Relaxed structures from a DFT study of an adlayer of EtCp on Mo(110)

They can include metastable forms and reference structures, such as a clean host or a free molecule. Learned potentials proposed many of the starting structures, and made any amorphous part.

A slab (C28H36Mo100), relaxed in rev-vdW-DF2 with the first 50 atoms held:
164
Lattice="13.6343 0 0 -4.5448 12.8545 0 0 0 27.5" pbc="T T F"
Mo 0 0 6
Mo 2.727 0 6
Mo 5.454 0 6
Mo 8.181 0 6
Mo 10.907 0 6
Mo -0.909 2.571 6
Mo 1.818 2.571 6
Mo 4.545 2.571 6
Mo 7.272 2.571 6
Mo 9.998 2.571 6
Mo -1.818 5.142 6
Mo 0.909 5.142 6
Mo 3.636 5.142 6
Mo 6.363 5.142 6
Mo 9.089 5.142 6
Mo -2.727 7.713 6
Mo 0 7.713 6
Mo 2.727 7.713 6
Mo 5.454 7.713 6
Mo 8.181 7.713 6
Mo -3.636 10.284 6
Mo -0.909 10.284 6
Mo 1.818 10.284 6
Mo 4.545 10.284 6
Mo 7.272 10.284 6
Mo 0.909 1.286 8.226
Mo 3.636 1.286 8.226
Mo 6.363 1.286 8.226
Mo 9.089 1.286 8.226
Mo 11.816 1.286 8.226
Mo 0 3.856 8.226
Mo 2.727 3.856 8.226
Mo 5.454 3.856 8.226
Mo 8.181 3.856 8.226
Mo 10.907 3.856 8.226
Mo -0.909 6.427 8.226
Mo 1.818 6.427 8.226
Mo 4.545 6.427 8.226
Mo 7.272 6.427 8.226
Mo 9.999 6.427 8.226
Mo -1.818 8.998 8.226
Mo 0.909 8.998 8.226
Mo 3.636 8.998 8.226
Mo 6.363 8.998 8.226
Mo 9.089 8.998 8.226
Mo -2.727 11.569 8.226
Mo 0 11.569 8.226
Mo 2.727 11.569 8.226
Mo 5.454 11.569 8.226
Mo 8.181 11.569 8.226
Mo 5.462 0.011 10.444
Mo 1.812 2.56 10.425
Mo 9.982 2.551 10.443
Mo -1.812 5.151 10.439
Mo 3.65 5.161 10.447
Mo 5.462 7.708 10.407
Mo 10.872 7.717 10.45
Mo -3.64 10.302 10.443
Mo -0.915 10.259 10.443
Mo 7.301 10.291 10.443
Mo 3.634 12.832 10.426
Mo 0.006 0.009 10.469
Mo 4.527 2.59 10.473
Mo 7.254 2.574 10.464
Mo 12.708 2.579 10.476
Mo 0.931 5.127 10.471
Mo 6.388 5.133 10.468
Mo 9.111 5.125 10.477
Mo 0.011 7.695 10.459
Mo 2.717 7.735 10.463
Mo 8.162 7.708 10.462
Mo 1.802 10.299 10.463
Mo 4.561 10.276 10.463
Mo -1.793 12.847 10.471
Mo 6.367 12.84 10.457
Mo 3.635 1.303 12.54
Mo 6.347 1.303 12.54
Mo 0.007 3.848 12.54
Mo -0.881 6.412 12.541
Mo 2.78 11.578 12.548
Mo 0.902 1.267 12.553
Mo 9.121 1.287 12.597
Mo 4.513 6.402 12.588
Mo 7.329 6.432 12.589
Mo 10.046 6.447 12.568
Mo -1.776 9.026 12.605
Mo 3.593 9.023 12.571
Mo 6.287 8.955 12.643
Mo 5.485 11.566 12.591
Mo 11.784 1.293 12.712
Mo 2.704 3.811 12.712
Mo 8.189 3.815 12.722
Mo 5.462 3.916 12.718
Mo 10.927 3.885 12.729
Mo 1.856 6.431 12.717
Mo 0.88 9.002 12.723
Mo 9.103 8.984 12.714
Mo 8.16 11.516 12.664
Mo -2.664 11.551 12.67
Mo 0.045 11.614 12.718
C 7.496 8.183 14.525
C 6.899 10.474 14.529
C 10.22 1.527 14.642
C 8.974 2.376 14.633
C 4.648 5.291 14.632
C 3.402 6.146 14.627
C -0.644 9.309 14.639
C -1.885 10.157 14.636
C 8.414 10.357 14.648
C 11.362 2.476 14.727
C 9.433 3.784 14.735
C 4.18 3.887 14.735
C 2.258 5.204 14.725
C 0.498 10.261 14.741
C -1.431 11.565 14.699
C 8.748 8.921 14.811
C 6.338 9.095 14.753
C 2.738 3.844 14.928
C 10.875 3.838 14.946
H 7.417 7.14 14.904
C 0.008 11.622 14.934
H 10.988 6.681 14.995
H 3.531 9.378 15.115
H 6.394 11.274 15.094
H -2.06 12.353 15.131
H 8.123 2.046 15.236
H 12.316 2.182 15.182
H 4.806 3.099 15.171
H 8.793 4.566 15.161
H 1.299 5.505 15.164
H 3.393 7.047 15.245
H 1.455 9.962 15.175
H 8.979 11.085 15.24
H 2.657 12.577 15.159
H 10.219 0.633 15.275
H 5.491 5.612 15.254
H -0.645 8.407 15.26
H -2.713 9.845 15.273
H 4.896 0.808 15.477
H 2.425 1.829 15.586
H 0.968 2.817 15.563
H -1.007 4.855 15.639
H 9.463 8.56 15.555
C 2.044 2.84 15.814
C 11.558 4.783 15.909
C 5.46 8.806 15.946
C 0.594 12.657 15.868
C 10.95 6.177 15.987
H 5.248 7.724 15.965
C 4.161 9.591 16.005
H 4.342 10.676 16.007
C 2.091 12.543 16.113
H 9.899 6.148 16.315
H 2.34 11.602 16.622
H 6.996 0.515 16.744
H -2.13 6.813 16.695
H 0.07 12.571 16.842
H 11.522 4.324 16.919
H 6.049 9.013 16.865
H 3.576 9.336 16.903
C 2.232 3.151 17.305
H 3.299 3.142 17.577
H 1.83 4.145 17.553
H 1.714 2.408 17.931

A slab (C28H36Mo100), relaxed in rev-vdW-DF2 with the first 50 atoms held:
164
Lattice="13.6343 0 0 -4.5448 12.8545 0 0 0 27.5" pbc="T T F"
Mo 0 0 6
Mo 2.727 0 6
Mo 5.454 0 6
Mo 8.181 0 6
Mo 10.907 0 6
Mo -0.909 2.571 6
Mo 1.818 2.571 6
Mo 4.545 2.571 6
Mo 7.272 2.571 6
Mo 9.998 2.571 6
Mo -1.818 5.142 6
Mo 0.909 5.142 6
Mo 3.636 5.142 6
Mo 6.363 5.142 6
Mo 9.089 5.142 6
Mo -2.727 7.713 6
Mo 0 7.713 6
Mo 2.727 7.713 6
Mo 5.454 7.713 6
Mo 8.181 7.713 6
Mo -3.636 10.284 6
Mo -0.909 10.284 6
Mo 1.818 10.284 6
Mo 4.545 10.284 6
Mo 7.272 10.284 6
Mo 0.909 1.286 8.226
Mo 3.636 1.286 8.226
Mo 6.363 1.286 8.226
Mo 9.089 1.286 8.226
Mo 11.816 1.286 8.226
Mo 0 3.856 8.226
Mo 2.727 3.856 8.226
Mo 5.454 3.856 8.226
Mo 8.181 3.856 8.226
Mo 10.907 3.856 8.226
Mo -0.909 6.427 8.226
Mo 1.818 6.427 8.226
Mo 4.545 6.427 8.226
Mo 7.272 6.427 8.226
Mo 9.999 6.427 8.226
Mo -1.818 8.998 8.226
Mo 0.909 8.998 8.226
Mo 3.636 8.998 8.226
Mo 6.363 8.998 8.226
Mo 9.089 8.998 8.226
Mo -2.727 11.569 8.226
Mo 0 11.569 8.226
Mo 2.727 11.569 8.226
Mo 5.454 11.569 8.226
Mo 8.181 11.569 8.226
Mo 0.009 0.007 10.424
Mo 5.474 0.015 10.444
Mo 9.989 2.564 10.439
Mo 3.638 5.113 10.446
Mo -1.808 5.164 10.444
Mo 0.021 7.721 10.428
Mo 5.459 7.71 10.401
Mo -0.914 10.271 10.443
Mo 7.258 10.265 10.447
Mo 8.201 0.002 10.46
Mo 1.81 2.558 10.463
Mo 4.524 2.57 10.455
Mo 7.255 2.604 10.45
Mo 12.71 2.583 10.473
Mo 0.921 5.14 10.461
Mo 9.109 5.132 10.471
Mo 6.36 5.157 10.46
Mo -2.733 7.729 10.469
Mo 2.738 7.701 10.459
Mo 8.193 7.691 10.475
Mo 1.803 10.294 10.458
Mo 4.522 10.286 10.463
Mo 9.976 10.292 10.474
Mo -1.801 12.833 10.471
Mo 6.384 12.841 10.471
Mo 9.105 1.281 12.544
Mo 11.826 1.283 12.534
Mo 0.927 8.943 12.546
Mo -1.828 9.006 12.544
Mo -2.738 11.563 12.538
Mo 6.344 1.246 12.617
Mo 0.929 1.299 12.552
Mo 8.161 3.83 12.559
Mo -0.904 6.394 12.612
Mo 1.822 6.396 12.598
Mo 7.277 6.382 12.589
Mo 4.572 6.5 12.61
Mo 3.602 9.024 12.568
Mo 6.373 9.046 12.59
Mo 3.675 1.221 12.68
Mo 5.465 3.849 12.727
Mo 10.878 3.832 12.713
Mo -0.024 3.879 12.702
Mo 2.762 3.898 12.658
Mo 10.036 6.436 12.726
Mo 9.038 8.969 12.721
Mo -0.009 11.507 12.704
Mo 5.464 11.537 12.713
Mo 2.729 11.595 12.715
Mo 8.225 11.607 12.708
C 3.208 5.378 14.538
C 6.465 0.089 14.641
C 5.218 0.934 14.649
C -0.783 5.249 14.648
C -1.999 6.143 14.643
C 7.438 9.297 14.636
C 6.241 10.22 14.619
C -1.298 3.857 14.735
C 3.891 4.03 14.666
C 10.46 5.239 14.735
C 5.542 5.716 14.688
C 8.627 10.179 14.737
C 1.456 11.533 14.721
C 6.78 11.601 14.72
C -0.468 12.845 14.729
C 4.259 6.423 14.751
C 10.893 3.861 14.93
C 5.337 4.272 14.853
C 0.013 11.484 14.918
C 8.221 11.563 14.928
H 2.272 5.534 15.097
H 6.462 6.188 15.071
H 2.079 10.735 15.143
H 3.111 0.285 15.155
H -0.699 3.047 15.167
H 3.417 3.223 15.235
H 9.505 5.564 15.168
H 9.573 9.832 15.171
H 5.379 9.958 15.237
H 6.194 12.415 15.162
H 7.306 0.414 15.264
H 5.211 1.817 15.291
H 0.057 5.546 15.284
H -1.97 7.05 15.257
H 3.206 8.213 15.332
H 7.389 8.403 15.268
H 13.214 0.714 15.542
H 10.47 1.849 15.535
H 5.953 3.683 15.538
H -1.745 10.396 15.486
H 9.08 2.93 15.587
H -0.253 9.459 15.558
H -3.589 12.469 15.588
C 4.024 7.563 15.711
H 4.935 8.18 15.738
C 10.162 2.875 15.806
C -0.68 10.455 15.776
C 8.964 12.537 15.807
C 3.693 7.099 17.137
H 2.752 6.531 17.166
C 10.415 3.12 17.301
C -0.561 10.767 17.275
C 8.715 12.283 17.301
H 11.486 3.029 17.538
H 4.49 6.449 17.53
H -1.018 11.74 17.512
H 7.646 12.382 17.543
H 10.092 4.131 17.594
H 0.494 10.806 17.585
H 9.032 11.268 17.586
H 3.587 7.96 17.815
H 0.183 0.147 17.921
H 9.866 2.393 17.919
H -1.066 9.997 17.878

A slab (C28H36Mo100), relaxed in rev-vdW-DF2 with the first 50 atoms held:
164
Lattice="13.6343 0 0 -4.5448 12.8545 0 0 0 27.5" pbc="T T F"
Mo 0 0 6
Mo 2.727 0 6
Mo 5.454 0 6
Mo 8.181 0 6
Mo 10.907 0 6
Mo -0.909 2.571 6
Mo 1.818 2.571 6
Mo 4.545 2.571 6
Mo 7.272 2.571 6
Mo 9.998 2.571 6
Mo -1.818 5.142 6
Mo 0.909 5.142 6
Mo 3.636 5.142 6
Mo 6.363 5.142 6
Mo 9.089 5.142 6
Mo -2.727 7.713 6
Mo 0 7.713 6
Mo 2.727 7.713 6
Mo 5.454 7.713 6
Mo 8.181 7.713 6
Mo -3.636 10.284 6
Mo -0.909 10.284 6
Mo 1.818 10.284 6
Mo 4.545 10.284 6
Mo 7.272 10.284 6
Mo 0.909 1.286 8.226
Mo 3.636 1.286 8.226
Mo 6.363 1.286 8.226
Mo 9.089 1.286 8.226
Mo 11.816 1.286 8.226
Mo 0 3.856 8.226
Mo 2.727 3.856 8.226
Mo 5.454 3.856 8.226
Mo 8.181 3.856 8.226
Mo 10.907 3.856 8.226
Mo -0.909 6.427 8.226
Mo 1.818 6.427 8.226
Mo 4.545 6.427 8.226
Mo 7.272 6.427 8.226
Mo 9.999 6.427 8.226
Mo -1.818 8.998 8.226
Mo 0.909 8.998 8.226
Mo 3.636 8.998 8.226
Mo 6.363 8.998 8.226
Mo 9.089 8.998 8.226
Mo -2.727 11.569 8.226
Mo 0 11.569 8.226
Mo 2.727 11.569 8.226
Mo 5.454 11.569 8.226
Mo 8.181 11.569 8.226
Mo 0.009 0.009 10.425
Mo 5.474 0.016 10.444
Mo 4.523 2.568 10.448
Mo 9.992 2.564 10.44
Mo 3.639 5.112 10.444
Mo -1.806 5.164 10.443
Mo 0.021 7.722 10.424
Mo 5.46 7.706 10.407
Mo -0.916 10.272 10.442
Mo 7.259 10.264 10.447
Mo 8.202 0 10.457
Mo 1.81 2.561 10.469
Mo 7.254 2.603 10.451
Mo 12.711 2.584 10.477
Mo 0.924 5.142 10.457
Mo 9.112 5.128 10.477
Mo 6.361 5.16 10.464
Mo 2.741 7.698 10.46
Mo 8.196 7.692 10.469
Mo 10.9 7.73 10.466
Mo 1.803 10.294 10.456
Mo 4.523 10.286 10.461
Mo 9.975 10.294 10.474
Mo -1.803 12.834 10.47
Mo 6.385 12.839 10.472
Mo 9.115 1.268 12.54
Mo 11.826 1.282 12.54
Mo 0.92 8.945 12.534
Mo -1.834 9.007 12.545
Mo -2.74 11.566 12.539
Mo 6.342 1.24 12.61
Mo 0.927 1.298 12.554
Mo 8.174 3.809 12.571
Mo -0.897 6.399 12.602
Mo 1.828 6.398 12.591
Mo 7.285 6.373 12.591
Mo 4.562 6.512 12.641
Mo 3.6 9.027 12.568
Mo 6.375 9.037 12.589
Mo 3.677 1.228 12.678
Mo 5.468 3.848 12.722
Mo 10.884 3.832 12.731
Mo -0.022 3.883 12.712
Mo 2.765 3.892 12.663
Mo 10.038 6.434 12.722
Mo 9.039 8.97 12.717
Mo -0.014 11.506 12.701
Mo 5.467 11.532 12.719
Mo 2.726 11.598 12.711
Mo 8.218 11.606 12.713
C 3.297 5.421 14.526
C 6.456 0.092 14.635
C 5.205 0.932 14.644
C -0.754 5.268 14.643
C 5.654 5.641 14.561
C -1.958 6.174 14.64
C 7.465 9.275 14.633
C 6.249 10.172 14.629
C -1.284 3.879 14.727
C 3.922 4.037 14.651
C 10.491 5.285 14.738
C 8.638 10.179 14.734
C 1.449 11.534 14.712
C 6.762 11.562 14.73
C -0.478 12.842 14.728
C 5.383 4.211 14.825
C 4.399 6.42 14.757
C 10.904 3.902 14.947
H 6.603 6.069 14.944
C 0.006 11.482 14.912
C 8.205 11.555 14.93
H 8.25 2.874 14.992
H 3.258 9.03 15.039
H 2.372 5.623 15.09
H 2.07 10.747 15.149
H 3.101 0.281 15.155
H -0.698 3.072 15.182
H 3.424 3.257 15.238
H 9.542 5.638 15.162
H -1.918 7.086 15.246
H 9.589 9.847 15.168
H 5.396 9.883 15.248
H 6.163 12.368 15.171
H 7.293 0.416 15.263
H 5.197 1.818 15.28
H 0.093 5.555 15.275
H 7.438 8.373 15.255
H -0.262 9.454 15.545
H -1.748 10.403 15.509
H 13.142 0.706 15.576
H 10.507 1.916 15.642
H 5.963 3.646 15.559
H -3.624 12.507 15.579
C -0.677 10.452 15.777
C 8.931 12.535 15.816
C 10.229 2.952 15.91
C 4.334 7.364 15.935
H 2.201 7.87 15.864
C 3.185 8.362 15.925
C 8.713 3.076 15.985
H 5.292 7.906 15.996
H 8.4 4.081 16.31
H 8.289 2.349 16.695
H 3.198 8.999 16.824
H 10.649 3.136 16.92
H 4.274 6.754 16.862
C -0.523 10.754 17.275
C 8.715 12.244 17.308
H -0.967 11.729 17.527
H 0.539 10.784 17.562
H 9.075 11.237 17.568
H 7.646 12.296 17.567
H 0.164 0.117 17.934
H -1.021 9.985 17.885

A slab (C28H36Mo100), relaxed in rev-vdW-DF2 with the first 50 atoms held:
164
Lattice="13.6343 0 0 -4.5448 12.8545 0 0 0 27.5" pbc="T T F"
Mo 0 0 6
Mo 2.727 0 6
Mo 5.454 0 6
Mo 8.181 0 6
Mo 10.907 0 6
Mo -0.909 2.571 6
Mo 1.818 2.571 6
Mo 4.545 2.571 6
Mo 7.272 2.571 6
Mo 9.998 2.571 6
Mo -1.818 5.142 6
Mo 0.909 5.142 6
Mo 3.636 5.142 6
Mo 6.363 5.142 6
Mo 9.089 5.142 6
Mo -2.727 7.713 6
Mo 0 7.713 6
Mo 2.727 7.713 6
Mo 5.454 7.713 6
Mo 8.181 7.713 6
Mo -3.636 10.284 6
Mo -0.909 10.284 6
Mo 1.818 10.284 6
Mo 4.545 10.284 6
Mo 7.272 10.284 6
Mo 0.909 1.286 8.226
Mo 3.636 1.286 8.226
Mo 6.363 1.286 8.226
Mo 9.089 1.286 8.226
Mo 11.816 1.286 8.226
Mo 0 3.856 8.226
Mo 2.727 3.856 8.226
Mo 5.454 3.856 8.226
Mo 8.181 3.856 8.226
Mo 10.907 3.856 8.226
Mo -0.909 6.427 8.226
Mo 1.818 6.427 8.226
Mo 4.545 6.427 8.226
Mo 7.272 6.427 8.226
Mo 9.999 6.427 8.226
Mo -1.818 8.998 8.226
Mo 0.909 8.998 8.226
Mo 3.636 8.998 8.226
Mo 6.363 8.998 8.226
Mo 9.089 8.998 8.226
Mo -2.727 11.569 8.226
Mo 0 11.569 8.226
Mo 2.727 11.569 8.226
Mo 5.454 11.569 8.226
Mo 8.181 11.569 8.226
Mo 5.463 0.011 10.444
Mo 1.813 2.559 10.424
Mo 9.982 2.552 10.445
Mo -1.812 5.151 10.437
Mo 3.65 5.161 10.447
Mo 5.461 7.708 10.407
Mo 10.873 7.716 10.448
Mo -3.64 10.301 10.443
Mo -0.915 10.259 10.444
Mo 7.3 10.291 10.444
Mo 3.635 12.833 10.428
Mo 0.007 0.008 10.469
Mo 4.527 2.59 10.473
Mo 7.255 2.573 10.467
Mo 12.71 2.578 10.474
Mo 0.931 5.128 10.472
Mo 6.387 5.132 10.469
Mo 9.107 5.126 10.471
Mo 0.011 7.694 10.461
Mo 2.717 7.735 10.463
Mo 8.159 7.71 10.46
Mo 1.802 10.299 10.464
Mo 4.561 10.277 10.463
Mo -1.792 12.847 10.471
Mo 6.366 12.841 10.46
Mo 3.636 1.302 12.541
Mo 6.349 1.302 12.542
Mo 0.007 3.846 12.536
Mo -0.889 6.415 12.547
Mo 2.781 11.581 12.55
Mo 0.901 1.264 12.552
Mo 9.123 1.294 12.608
Mo 4.513 6.402 12.588
Mo 7.33 6.432 12.59
Mo 10.041 6.445 12.553
Mo -1.778 9.02 12.61
Mo 3.592 9.024 12.572
Mo 6.285 8.954 12.644
Mo 5.484 11.565 12.592
Mo 11.786 1.286 12.705
Mo 2.703 3.81 12.712
Mo 8.191 3.818 12.725
Mo 5.463 3.916 12.719
Mo 10.931 3.884 12.713
Mo 1.854 6.431 12.715
Mo 0.88 9.004 12.725
Mo 9.105 8.981 12.713
Mo -2.664 11.548 12.67
Mo 8.161 11.511 12.666
Mo 0.045 11.614 12.721
C 7.489 8.175 14.527
C 6.901 10.468 14.533
C 10.228 1.55 14.648
C 8.992 2.418 14.639
C 4.646 5.289 14.632
C 3.401 6.146 14.625
C -0.648 9.308 14.642
C -1.889 10.157 14.637
C 11.381 2.483 14.735
C 9.473 3.821 14.735
C 4.175 3.886 14.735
C 2.255 5.207 14.724
C 0.496 10.258 14.743
C 8.415 10.346 14.651
C -1.433 11.564 14.697
C 8.744 8.908 14.812
C 6.335 9.092 14.756
C 2.733 3.846 14.928
C 10.916 3.85 14.93
H 7.405 7.133 14.904
C 0.007 11.62 14.935
H 3.521 9.364 15.107
H 6.399 11.271 15.095
H -2.061 12.354 15.128
H 2.641 12.624 15.143
H 12.34 2.175 15.168
H 4.8 3.097 15.172
H 8.859 4.618 15.17
H 1.298 5.51 15.165
H 3.393 7.047 15.243
H 1.451 9.96 15.181
H 8.983 11.072 15.243
H 10.215 0.658 15.284
H 8.141 2.102 15.251
H 5.488 5.609 15.255
H -0.652 8.406 15.264
H -2.717 9.847 15.274
H 4.859 0.803 15.506
H -0.945 4.898 15.527
H 2.407 1.831 15.581
H 0.957 2.83 15.564
H 11.215 5.861 15.605
H 9.461 8.54 15.551
C 2.034 2.844 15.812
C 11.621 4.853 15.809
C 5.452 8.807 15.946
C 0.585 12.652 15.878
H 5.242 7.726 15.971
C 4.152 9.591 15.992
H 4.331 10.676 15.977
C 2.087 12.567 16.104
H 2.362 11.626 16.6
H 6.981 0.539 16.741
H 6.035 9.022 16.866
H 3.567 9.351 16.895
H 0.075 12.538 16.857
C 2.227 3.148 17.305
C 11.488 4.516 17.301
H 11.927 3.531 17.522
H 3.294 3.133 17.573
H 1.831 4.144 17.557
H 10.431 4.488 17.606
H 1.707 2.406 17.929
H -1.631 5.264 17.923

A slab (C35H45Mo100), relaxed in rev-vdW-DF2 with the first 50 atoms held:
180
Lattice="13.6343 0 0 -4.5448 12.8545 0 0 0 27.5" pbc="T T F"
Mo 0 0 6
Mo 2.727 0 6
Mo 5.454 0 6
Mo 8.181 0 6
Mo 10.907 0 6
Mo -0.909 2.571 6
Mo 1.818 2.571 6
Mo 4.545 2.571 6
Mo 7.272 2.571 6
Mo 9.998 2.571 6
Mo -1.818 5.142 6
Mo 0.909 5.142 6
Mo 3.636 5.142 6
Mo 6.363 5.142 6
Mo 9.089 5.142 6
Mo -2.727 7.713 6
Mo 0 7.713 6
Mo 2.727 7.713 6
Mo 5.454 7.713 6
Mo 8.181 7.713 6
Mo -3.636 10.284 6
Mo -0.909 10.284 6
Mo 1.818 10.284 6
Mo 4.545 10.284 6
Mo 7.272 10.284 6
Mo 0.909 1.286 8.226
Mo 3.636 1.286 8.226
Mo 6.363 1.286 8.226
Mo 9.089 1.286 8.226
Mo 11.816 1.286 8.226
Mo 0 3.856 8.226
Mo 2.727 3.856 8.226
Mo 5.454 3.856 8.226
Mo 8.181 3.856 8.226
Mo 10.907 3.856 8.226
Mo -0.909 6.427 8.226
Mo 1.818 6.427 8.226
Mo 4.545 6.427 8.226
Mo 7.272 6.427 8.226
Mo 9.999 6.427 8.226
Mo -1.818 8.998 8.226
Mo 0.909 8.998 8.226
Mo 3.636 8.998 8.226
Mo 6.363 8.998 8.226
Mo 9.089 8.998 8.226
Mo -2.727 11.569 8.226
Mo 0 11.569 8.226
Mo 2.727 11.569 8.226
Mo 5.454 11.569 8.226
Mo 8.181 11.569 8.226
Mo 8.154 0.017 10.434
Mo 1.818 2.557 10.422
Mo 9.107 5.149 10.406
Mo -2.706 7.729 10.445
Mo 5.453 7.715 10.42
Mo -0.896 10.284 10.432
Mo 1.81 10.289 10.428
Mo 7.269 10.258 10.422
Mo 9.995 10.284 10.443
Mo 0.924 12.843 10.44
Mo 9.07 12.846 10.428
Mo 2.725 0.004 10.479
Mo 10.875 0.005 10.469
Mo -0.88 2.558 10.478
Mo 4.539 2.562 10.465
Mo 7.258 2.568 10.465
Mo 10.02 2.566 10.462
Mo 0.884 5.138 10.468
Mo 3.622 5.128 10.454
Mo 11.804 5.146 10.461
Mo 6.345 5.153 10.479
Mo 0.008 7.701 10.463
Mo 2.726 7.714 10.477
Mo 8.194 7.698 10.464
Mo 4.529 10.307 10.467
Mo -0.038 3.877 12.541
Mo 8.225 3.922 12.531
Mo 7.255 6.447 12.542
Mo 6.36 9.006 12.541
Mo 3.689 1.293 12.555
Mo 10.924 3.801 12.59
Mo 2.755 3.88 12.612
Mo -1.852 8.972 12.586
Mo 3.682 9.014 12.553
Mo 8.171 11.532 12.595
Mo -2.703 11.605 12.603
Mo 5.435 11.58 12.564
Mo 11.851 1.223 12.703
Mo 6.403 1.387 12.652
Mo 1.819 6.382 12.686
Mo 9.983 6.402 12.663
Mo -0.938 6.452 12.718
Mo 4.576 6.477 12.722
Mo 0.924 9.028 12.655
Mo 9.114 8.983 12.666
Mo -0.018 11.596 12.672
Mo 2.695 11.554 12.688
Mo 0.928 1.272 12.754
Mo 9.092 1.273 12.799
Mo 5.408 3.833 12.811
C 9.169 3.143 14.534
C 7.572 1.436 14.625
C 6.803 2.738 14.631
C 2.583 5.035 14.619
C -1.753 7.825 14.641
C -2.966 8.724 14.614
C 2.5 9.792 14.555
C 7.853 12.708 14.648
C 13.019 1.204 14.729
C 7.851 3.805 14.659
C 3.829 4.179 14.658
C 3.049 6.446 14.705
C 9.502 7.806 14.692
C 8.96 11.722 14.676
C -3.417 12.518 14.656
C 4.966 5.13 14.753
C -2.224 6.437 14.819
C 1.171 9.191 14.786
H 3.415 9.24 14.841
C 0.265 10.331 14.817
C 0.833 1.077 14.933
C 9.019 1.695 14.881
H 10.072 3.652 14.923
C 4.486 6.492 14.927
C 9.969 6.454 14.905
C 2.439 11.231 14.854
C 1.011 11.566 14.932
H 8.529 8.118 15.092
H -2.492 12.104 15.086
H 7.158 0.613 15.195
H 12.503 2.051 15.196
H 1.742 4.728 15.249
H 2.421 7.216 15.152
H -0.748 10.259 15.215
H 6.924 12.483 15.173
H 3.818 3.306 15.318
H 7.728 4.684 15.299
H 5.878 4.878 15.292
H -0.341 5.506 15.314
H -0.911 8.141 15.259
H -2.948 9.61 15.26
H 8.869 10.846 15.324
H 5.187 0.824 15.372
H 6.02 2.787 15.402
H 11.919 4.416 15.416
H 9.39 5.683 15.411
H 1.001 8.313 15.415
H 3.212 11.705 15.462
C -1.4 5.453 15.63
H 5.052 8.488 15.574
H 6.292 7.261 15.748
H -0.694 12.596 15.683
C 0.401 12.678 15.764
H 2.635 1.774 15.851
H 1.284 2.909 15.945
C 5.206 7.435 15.862
C 1.547 1.841 16.015
H 9.501 0.102 16.243
C 9.629 1.197 16.173
H 10.715 1.383 16.171
C -1.501 5.731 17.137
C 0.796 12.576 17.245
C 4.792 7.224 17.325
C 1.207 1.317 17.419
C 9.016 1.872 17.41
H 9.194 2.959 17.392
H -1.163 6.751 17.375
H 1.881 12.698 17.381
H 1.493 0.258 17.524
H 7.927 1.716 17.452
H 11.093 5.633 17.485
H 3.722 7.441 17.465
H 0.126 1.391 17.616
H 4.966 6.182 17.636
H -0.879 5.023 17.706
H 0.516 11.595 17.658
H 4.835 0.501 17.835
H 5.362 7.883 17.997
H 1.736 1.891 18.195
H 9.455 1.472 18.337
